Relaxed structures: Pmc21 AlGaN2(010) [wurtzite (10-10)] on P-3m1 CaZn2P2(10-11)

4 cells of AlGaN2(010) on 2 of CaZn2P2(10-11), with [201] along [2-1-1-3]; the film is strained by +0.3% and −4.8% in the plane and +1.5% along its normal. The learned potential PET-MAD placed the film on the substrate, for up to three pairs of terminations. DFT then relaxed up to 6 Å on each side of the interface, with the rest of the substrate held and the rest of the film rigid, and the same atoms of each slab alone.

The interface (32 Al, 16 Ca, 32 Ga, 64 N, 32 P and 32 Zn atoms), relaxed in r2SCAN+rVV10:
208
Lattice="2.0019 7.6242 0 -8.0074 0 0 0 0 60.48" pbc="T T F"
Zn -6.006 0.919 7.84
Zn -2.003 0.919 7.84
P -4.005 2.108 8.003
P -0.001 2.108 8.003
Ca -6.01 4.2 8.278
Ca -2.006 4.2 8.278
P -4.008 6.285 8.423
P -0.005 6.285 8.423
Zn -6.008 7.332 9.291
Zn -2.005 7.332 9.291
Zn -4.003 2.478 10.415
Zn 0.001 2.478 10.415
P -6.007 3.659 11.13
P -2.003 3.659 11.13
Ca -4.006 5.782 11.357
Ca -0.002 5.782 11.357
P -4.006 0.268 11.609
P -0.002 0.268 11.609
Zn -6.006 1.433 12.275
Zn -2.002 1.433 12.275
Zn -6.006 4.094 13.511
Zn -2.002 4.094 13.511
P -4.004 5.247 14.22
P 0 5.247 14.22
Ca -6.006 7.364 14.437
Ca -2.002 7.364 14.437
P -6.006 1.857 14.654
P -2.002 1.857 14.654
Zn -4.004 3.01 15.363
Zn 0 3.01 15.363
Zn -4.004 5.671 16.599
Zn 0 5.671 16.599
P -6.006 6.824 17.308
P -2.002 6.824 17.308
Ca -6.006 1.317 17.525
Ca -2.002 1.317 17.525
P -4.004 3.433 17.742
P 0 3.433 17.742
Zn -6.006 4.587 18.451
Zn -2.002 4.587 18.451
Zn -6.006 7.248 19.687
Zn -2.002 7.248 19.687
P -6.006 0.777 20.396
P -2.002 0.777 20.396
Ca -4.004 2.894 20.613
Ca 0 2.894 20.613
P -6.006 5.01 20.83
P -2.002 5.01 20.83
Zn -4.004 6.163 21.539
Zn 0 6.163 21.539
Zn -6.006 1.201 22.775
Zn -2.002 1.201 22.775
P -4.004 2.354 23.484
P 0 2.354 23.484
Ca -6.006 4.471 23.701
Ca -2.002 4.471 23.701
P -4.004 6.587 23.918
P 0 6.587 23.918
Zn -4.004 0.116 24.627
Zn 0 0.116 24.627
Zn 0.026 2.748 25.871
Zn -4.056 2.76 25.874
P -2.02 3.842 26.555
P -6.021 3.955 26.574
Ca 0.011 6.066 26.714
Ca -4.031 6.024 26.786
P 0.059 0.49 26.999
P -4.05 0.565 27.041
Zn -1.933 1.552 27.69
Zn -6.078 1.763 27.787
Zn -2.012 4.615 28.736
Zn -6.114 4.397 28.992
P -0.076 5.79 29.476
Ca -4.133 0.142 29.891
P -3.938 5.301 29.896
P -1.708 1.898 30.037
P -6.014 2.339 30.228
Ca -5.815 7.383 30.244
Zn -0.563 3.902 30.674
Zn -3.676 2.987 30.768
Ga -1.676 1.134 32.476
Ga -7.019 2.849 32.494
Ga -4.606 4.917 32.471
N -5.807 6.359 32.457
N -5.266 0.556 32.585
N -2.893 2.575 32.646
N -0.283 4.31 32.574
Ga -2.15 6.776 32.877
Al 0.683 5.736 33.318
Al -6.87 0.02 33.398
N -0.013 1.487 33.418
N -5.489 3.463 33.448
N -0.435 7.241 33.432
Al -4.396 1.959 33.462
Al -1.85 3.84 33.462
N -3.017 5.282 33.52
N -4.011 1.491 35.24
Al -0.346 1.954 35.238
N -1.504 3.4 35.245
Al -5.874 3.886 35.244
N 0.979 5.335 35.176
N -4.524 7.224 35.216
Al -2.828 0.058 35.271
Al -3.385 5.763 35.305
N -1.283 0.608 36.146
N -6.798 2.514 36.129
N -1.793 6.321 36.134
Ga -5.612 0.997 36.176
Ga -3.107 2.9 36.177
N -4.315 4.403 36.156
Ga -0.591 4.809 36.165
Ga -6.115 6.711 36.164
N -5.303 0.605 38.042
Ga -1.606 1 38.016
N -2.801 2.511 38.042
Ga -7.111 2.906 38.016
N -0.298 4.417 38.042
Ga -4.609 4.812 38.016
N -5.803 6.323 38.042
Ga -2.106 6.718 38.016
Al -6.863 0.051 38.935
Al -4.361 1.957 38.935
Al -1.859 3.863 38.935
Al 0.644 5.769 38.935
N -0.012 1.504 38.978
N -5.517 3.41 38.978
N -3.014 5.316 38.978
N -0.512 7.222 38.978
N -4.014 1.504 40.719
N -1.512 3.41 40.719
N 0.991 5.316 40.719
N -4.514 7.222 40.719
Al -2.86 0.05 40.763
Al -0.358 1.957 40.763
Al -5.863 3.863 40.763
Al -3.361 5.769 40.763
N -1.3 0.605 41.656
Ga -5.609 1.002 41.682
N -6.805 2.511 41.656
Ga -3.107 2.908 41.682
N -4.303 4.417 41.656
Ga -0.605 4.814 41.682
N -1.801 6.323 41.656
Ga -6.11 6.72 41.682
Ga -1.606 1 43.53
Ga -7.111 2.906 43.53
Ga -4.609 4.812 43.53
Ga -2.106 6.718 43.53
N -5.303 0.605 43.556
N -2.801 2.511 43.556
N -0.298 4.417 43.556
N -5.803 6.323 43.556
Al -6.863 0.051 44.449
Al -4.361 1.957 44.449
Al -1.859 3.863 44.449
Al 0.644 5.769 44.449
N -0.012 1.504 44.493
N -5.517 3.41 44.493
N -3.014 5.316 44.493
N -0.512 7.222 44.493
N -4.014 1.504 46.233
N -1.512 3.41 46.233
N 0.991 5.316 46.233
N -4.514 7.222 46.233
Al -2.86 0.05 46.278
Al -0.358 1.957 46.278
Al -5.863 3.863 46.278
Al -3.361 5.769 46.278
N -1.3 0.605 47.17
Ga -5.609 1.002 47.196
N -6.805 2.511 47.17
Ga -3.107 2.908 47.196
N -4.303 4.417 47.17
Ga -0.605 4.814 47.196
N -1.801 6.323 47.17
Ga -6.11 6.72 47.196
N -5.302 0.599 49.064
Ga -1.598 0.992 49.051
N -2.799 2.505 49.064
Ga -7.103 2.898 49.051
N -0.297 4.411 49.064
Ga -4.601 4.804 49.051
N -5.802 6.317 49.064
Ga -2.098 6.71 49.051
Al -6.872 0.059 49.914
Al -4.369 1.965 49.914
Al -1.867 3.871 49.914
Al 0.635 5.777 49.914
N -0.014 1.511 50.01
N -5.519 3.417 50.01
N -3.016 5.323 50.01
N -0.514 7.229 50.01
N -4.009 1.496 51.732
N -1.507 3.402 51.732
N 0.995 5.308 51.732
N -4.51 7.214 51.732
Al -2.857 0.049 51.859
Al -0.355 1.955 51.859
Al -5.86 3.861 51.859
Al -3.358 5.767 51.859
Ga -5.705 1.126 52.45
Ga -3.203 3.032 52.45
Ga -0.701 4.938 52.45
Ga -6.206 6.844 52.45
N -1.315 0.622 52.672
N -6.82 2.528 52.672
N -4.318 4.434 52.672
N -1.815 6.34 52.672

The strained slab of Pmc21 AlGaN2(010) [wurtzite (10-10)] alone (32 Al, 32 Ga and 64 N atoms), relaxed in r2SCAN+rVV10:
128
Lattice="2.0019 7.6242 0 -8.0074 0 0 0 0 33.6" pbc="T T F"
N -5.305 0.594 6.734
N -2.803 2.5 6.734
N -0.301 4.407 6.734
N -5.806 6.312 6.734
Ga -1.69 1.095 6.938
Ga -7.195 3.001 6.938
Ga -4.692 4.907 6.938
Ga -2.19 6.814 6.938
Al -6.851 0.024 7.538
Al -4.349 1.93 7.538
Al -1.846 3.836 7.539
Al 0.656 5.742 7.539
N 0.004 1.471 7.67
N -5.501 3.377 7.67
N -2.999 5.283 7.67
N -0.497 7.189 7.67
N -4.01 1.493 9.397
N -1.508 3.399 9.397
N 0.995 5.305 9.397
N -4.511 7.211 9.397
Al -2.863 0.039 9.485
Al -0.36 1.945 9.485
Al -5.865 3.851 9.485
Al -3.363 5.757 9.485
N -1.294 0.581 10.343
N -6.8 2.487 10.343
N -4.297 4.393 10.343
N -1.795 6.299 10.343
Ga -5.597 0.977 10.35
Ga -3.095 2.883 10.35
Ga -0.593 4.789 10.35
Ga -6.098 6.695 10.35
N -5.299 0.588 12.236
Ga -1.602 0.984 12.21
N -2.797 2.494 12.236
Ga -7.107 2.89 12.21
N -0.294 4.4 12.236
Ga -4.605 4.796 12.21
N -5.8 6.306 12.236
Ga -2.102 6.702 12.21
Al -6.859 0.035 13.129
Al -4.357 1.941 13.129
Al -1.855 3.847 13.129
Al 0.647 5.753 13.129
N -0.008 1.488 13.173
N -5.513 3.394 13.173
N -3.011 5.3 13.173
N -0.508 7.206 13.173
N -4.01 1.488 14.913
N -1.508 3.394 14.913
N 0.994 5.3 14.913
N -4.511 7.206 14.913
Al -2.856 0.034 14.957
Al -0.354 1.94 14.957
Al -5.859 3.846 14.957
Al -3.357 5.752 14.957
N -1.296 0.589 15.85
N -6.802 2.495 15.85
N -4.299 4.401 15.85
N -1.797 6.307 15.85
Ga -5.606 0.985 15.876
Ga -3.103 2.891 15.876
Ga -0.601 4.797 15.876
Ga -6.106 6.703 15.876
Ga -1.602 0.984 17.724
Ga -7.107 2.89 17.724
Ga -4.605 4.796 17.724
Ga -2.102 6.702 17.724
N -5.299 0.588 17.75
N -2.797 2.494 17.75
N -0.294 4.4 17.75
N -5.8 6.306 17.75
Al -6.859 0.035 18.643
Al -4.357 1.941 18.643
Al -1.855 3.847 18.643
Al 0.647 5.753 18.643
N -0.008 1.488 18.687
N -5.513 3.394 18.687
N -3.011 5.3 18.687
N -0.508 7.206 18.687
N -4.01 1.488 20.427
N -1.508 3.394 20.427
N 0.994 5.3 20.427
N -4.511 7.206 20.427
Al -2.856 0.034 20.472
Al -0.354 1.94 20.472
Al -5.859 3.846 20.472
Al -3.357 5.752 20.472
N -1.296 0.589 21.364
Ga -5.606 0.985 21.39
N -6.802 2.495 21.364
Ga -3.103 2.891 21.39
N -4.299 4.401 21.364
Ga -0.601 4.797 21.39
N -1.797 6.307 21.364
Ga -6.106 6.703 21.39
Ga -1.594 0.976 23.245
Ga -7.099 2.882 23.245
Ga -4.597 4.788 23.245
Ga -2.095 6.694 23.245
N -5.298 0.582 23.258
N -2.796 2.488 23.258
N -0.293 4.394 23.258
N -5.798 6.301 23.258
Al -6.868 0.043 24.108
Al -4.365 1.949 24.108
Al -1.863 3.855 24.108
Al 0.639 5.761 24.108
N -0.01 1.495 24.204
N -5.515 3.401 24.204
N -3.013 5.307 24.204
N -0.51 7.213 24.204
N -4.005 1.48 25.926
N -1.503 3.386 25.926
N 0.999 5.292 25.926
N -4.506 7.198 25.926
Al -2.854 0.033 26.053
Al -0.351 1.939 26.053
Al -5.856 3.845 26.053
Al -3.354 5.751 26.053
Ga -5.702 1.11 26.645
Ga -3.199 3.016 26.645
Ga -0.697 4.922 26.645
Ga -6.202 6.828 26.645
N -1.311 0.606 26.866
N -6.816 2.512 26.866
N -4.314 4.418 26.866
N -1.812 6.324 26.866
